Relaxed structures: I41/a SrZnF4(001) on I4/mmm Ca2ZnN2(001)

2 cells of SrZnF4(001) on 5 of Ca2ZnN2(001), with [1-10] along [2-10]; the film is strained by +3.8% and +3.8% in the plane and −3.7% along its normal. The learned potential PET-MAD placed the film on the substrate, for up to three pairs of terminations. DFT then relaxed up to 6 Å on each side of the interface, with the rest of the substrate held and the rest of the film rigid, and the same atoms of each slab alone.

The interface (40 Ca, 56 F, 40 N, 14 Sr and 34 Zn atoms), relaxed in r2SCAN+rVV10:
184
Lattice="3.5633 7.1265 0 -7.1265 3.5633 0 0 0 57.6" pbc="T T F"
Ca 0.001 0.002 7.028
Ca -3.562 3.565 7.028
Ca 0.001 3.565 7.028
Ca -3.562 7.128 7.028
Ca 0.001 7.128 7.028
N -1.784 1.784 7.27
N -5.347 5.347 7.27
N -1.784 5.347 7.27
N 1.78 5.347 7.27
N -1.784 8.911 7.27
Zn -1.78 1.784 9.097
Zn -5.344 5.347 9.097
Zn -1.78 5.347 9.097
Zn 1.783 5.347 9.097
Zn -1.78 8.91 9.097
N -1.779 1.78 10.916
N -5.343 5.343 10.916
N -1.779 5.343 10.916
N 1.784 5.343 10.916
N -1.779 8.906 10.916
Ca 0 -0.001 11.119
Ca -3.563 3.562 11.119
Ca 0 3.562 11.119
Ca -3.563 7.126 11.119
Ca 0 7.126 11.119
Ca -1.782 1.782 13.286
Ca -5.345 5.345 13.286
Ca -1.782 5.345 13.286
Ca 1.782 5.345 13.286
Ca -1.782 8.908 13.286
N 0 0 13.498
N -3.563 3.563 13.498
N 0 3.563 13.498
N -3.563 7.127 13.498
N 0 7.127 13.498
Zn 0 0 15.325
Zn -3.563 3.563 15.325
Zn 0 3.563 15.325
Zn -3.563 7.127 15.325
Zn 0 7.127 15.325
N 0 0 17.151
N -3.563 3.563 17.151
N 0 3.563 17.151
N -3.563 7.127 17.151
N 0 7.127 17.151
Ca -1.782 1.782 17.364
Ca -5.345 5.345 17.364
Ca -1.782 5.345 17.364
Ca 1.782 5.345 17.364
Ca -1.782 8.908 17.364
Ca 0 0 19.551
Ca -3.563 3.563 19.551
Ca 0 3.563 19.551
Ca -3.563 7.127 19.551
Ca 0 7.127 19.551
N -1.782 1.782 19.763
N -5.345 5.345 19.763
N -1.782 5.345 19.763
N 1.782 5.345 19.763
N -1.782 8.908 19.763
Zn -1.782 1.782 21.59
Zn -5.345 5.345 21.59
Zn -1.782 5.345 21.59
Zn 1.782 5.345 21.59
Zn -1.782 8.908 21.59
N -1.782 1.782 23.416
N -5.345 5.345 23.416
N -1.782 5.345 23.416
N 1.782 5.345 23.416
N -1.782 8.908 23.416
Ca 0 0 23.629
Ca -3.563 3.563 23.629
Ca 0 3.563 23.629
Ca -3.563 7.127 23.629
Ca 0 7.127 23.629
Ca -1.784 1.777 25.827
Ca -5.339 5.336 25.801
Ca 1.795 5.348 25.816
Ca -1.788 5.353 25.824
Ca -1.779 8.908 25.803
N 3.561 7.125 25.913
N -3.557 3.566 25.991
N -3.561 7.126 25.953
N 0.007 7.124 26.123
N 0.001 3.562 26.189
Zn -7.121 3.568 27.721
Zn -3.558 3.562 27.813
Zn -3.572 7.118 27.767
Zn -0.016 3.603 28.012
Zn 0.052 7.093 27.956
N -7.101 3.592 29.505
N -3.558 3.556 29.627
N -3.567 7.11 29.567
Ca -5.376 5.282 29.808
N 0.067 7.085 29.81
N -0.005 3.605 29.87
Ca -1.859 5.389 29.877
Ca -1.762 8.921 29.885
Ca -1.811 1.762 29.962
Ca 2.002 5.356 29.951
Zn -0.146 3.406 31.784
F -5.887 5.471 31.988
F -1.723 5.381 32.099
F 2.493 5.933 32.122
F -1.667 8.487 32.068
F -1.746 2.112 32.234
Sr 0.187 6.894 32.422
Sr -3.891 5.064 33.077
Zn -3.062 9.161 33.23
F 0.469 4.438 33.349
F -3.52 7.349 33.915
F -5.049 3.037 34.024
F 2.976 6.435 34.766
F -0.5 7.225 34.791
F -2.506 4.507 34.931
F -5.636 5.53 34.866
Sr 1.834 4.251 35.559
Sr -3.446 2.354 35.741
Zn -6.749 4.266 35.751
Zn -1.637 6.005 35.801
F -1.145 1.692 36.477
F -3.023 7.025 36.63
F -0.29 4.923 36.672
F -5.577 3.105 36.754
F -3.007 3.991 37.541
F 2.338 5.773 37.541
F -5.696 6.048 37.539
F -0.351 7.829 37.539
Sr -0.787 3.237 38.487
Zn -4.352 5.019 38.49
Zn 0.993 6.801 38.49
Sr -2.569 8.582 38.487
F -1.541 1.02 39.438
F -5.378 3.674 39.439
F -0.034 5.455 39.439
F -3.323 6.365 39.438
F 0.859 2.78 40.316
F -2.433 3.693 40.319
F -0.922 8.125 40.316
F -4.215 9.038 40.319
Sr 0.103 0.566 41.27
Zn -3.461 2.347 41.267
Zn 1.884 4.128 41.267
Sr -1.679 5.911 41.27
F -2.116 1.318 42.218
F -4.806 3.376 42.218
F 0.539 5.157 42.218
F -3.898 6.662 42.218
F 0.556 2.209 43.102
F -2.133 4.266 43.101
F -1.226 7.554 43.102
F -3.914 9.611 43.101
Sr -4.351 5.019 44.049
Sr 0.994 6.801 44.049
Zn -0.789 3.238 44.052
Zn -2.57 8.582 44.052
F -1.815 1.892 45.001
F -5.104 2.802 44.999
F 0.24 4.583 44.999
F -3.597 7.237 45.001
F -2.756 4.574 45.918
F -5.943 5.464 45.92
F 2.589 6.356 45.918
F -0.598 7.245 45.92
Zn 0.102 0.567 46.82
Zn -1.68 5.912 46.82
Sr -3.462 2.348 46.864
Sr 1.883 4.129 46.864
F -1.201 1.671 47.723
F -5.72 3.026 47.723
F -0.375 4.808 47.723
F -2.982 7.015 47.723
F -2.979 3.967 48.772
F 2.366 5.748 48.772
F -5.724 6.08 48.769
F -0.38 7.861 48.769
Sr -0.789 3.24 49.608
Sr -2.57 8.585 49.608
Zn -4.353 5.023 49.697
Zn 0.992 6.804 49.697
F -1.671 1.14 50.496
F -5.258 3.561 50.493
F 0.087 5.342 50.493
F -3.452 6.485 50.496

The strained slab of I41/a SrZnF4(001) alone (56 F, 14 Sr and 14 Zn atoms), relaxed in r2SCAN+rVV10:
84
Lattice="3.5633 7.1265 0 -7.1265 3.5633 0 0 0 32" pbc="T T F"
F 0.668 2.326 6.775
F -2.254 4.142 6.775
F -1.116 7.67 6.775
F -4.038 9.489 6.774
Zn -0.796 3.23 7.57
Zn -2.58 8.577 7.569
Sr -4.359 5.011 7.659
Sr 0.983 6.792 7.658
F -1.855 1.859 8.497
F -5.081 2.821 8.497
F 0.265 4.602 8.498
F -3.637 7.204 8.497
F -2.786 4.596 9.54
F -5.929 5.429 9.539
F 2.561 6.376 9.538
F -0.582 7.209 9.54
Zn 0.095 0.559 10.441
Sr -3.47 2.34 10.405
Sr 1.875 4.121 10.405
Zn -1.687 5.904 10.442
F -1.238 1.638 11.345
F -5.699 3.041 11.345
F -0.355 4.822 11.344
F -3.019 6.984 11.346
F -3.016 3.982 12.27
F 2.329 5.764 12.27
F -5.705 6.039 12.269
F -0.36 7.821 12.269
Sr -0.796 3.229 13.217
Zn -4.361 5.011 13.22
Zn 0.984 6.792 13.22
Sr -2.578 8.574 13.217
F -1.55 1.011 14.168
F -5.388 3.665 14.169
F -0.043 5.447 14.169
F -3.332 6.356 14.168
F 0.85 2.772 15.046
F -2.442 3.685 15.049
F -0.932 8.117 15.046
F -4.224 9.029 15.049
Sr 0.094 0.557 15.999
Zn -3.47 2.338 15.996
Zn 1.875 4.12 15.996
Sr -1.688 5.902 15.999
F -2.125 1.309 16.948
F -4.815 3.367 16.948
F 0.53 5.149 16.948
F -3.907 6.654 16.948
F 0.547 2.201 17.832
F -2.142 4.258 17.831
F -1.235 7.546 17.832
F -3.924 9.602 17.831
Zn -0.798 3.229 18.782
Sr -4.36 5.011 18.779
Sr 0.985 6.792 18.779
Zn -2.579 8.574 18.782
F -1.824 1.884 19.731
F -5.114 2.793 19.729
F 0.231 4.575 19.729
F -3.606 7.228 19.731
F -2.765 4.566 20.648
F -5.952 5.455 20.65
F 2.579 6.347 20.648
F -0.607 7.237 20.65
Zn 0.093 0.558 21.55
Zn -1.689 5.903 21.55
Sr -3.471 2.339 21.594
Sr 1.874 4.121 21.594
F -1.21 1.662 22.453
F -5.729 3.018 22.453
F -0.384 4.8 22.453
F -2.991 7.007 22.453
F -2.988 3.958 23.502
F 2.357 5.74 23.502
F -5.734 6.071 23.499
F -0.389 7.853 23.499
Sr -0.798 3.231 24.338
Sr -2.579 8.576 24.338
Zn -4.362 5.014 24.426
Zn 0.983 6.796 24.426
F -1.68 1.131 25.226
F -5.267 3.552 25.223
F 0.078 5.334 25.223
F -3.461 6.476 25.226
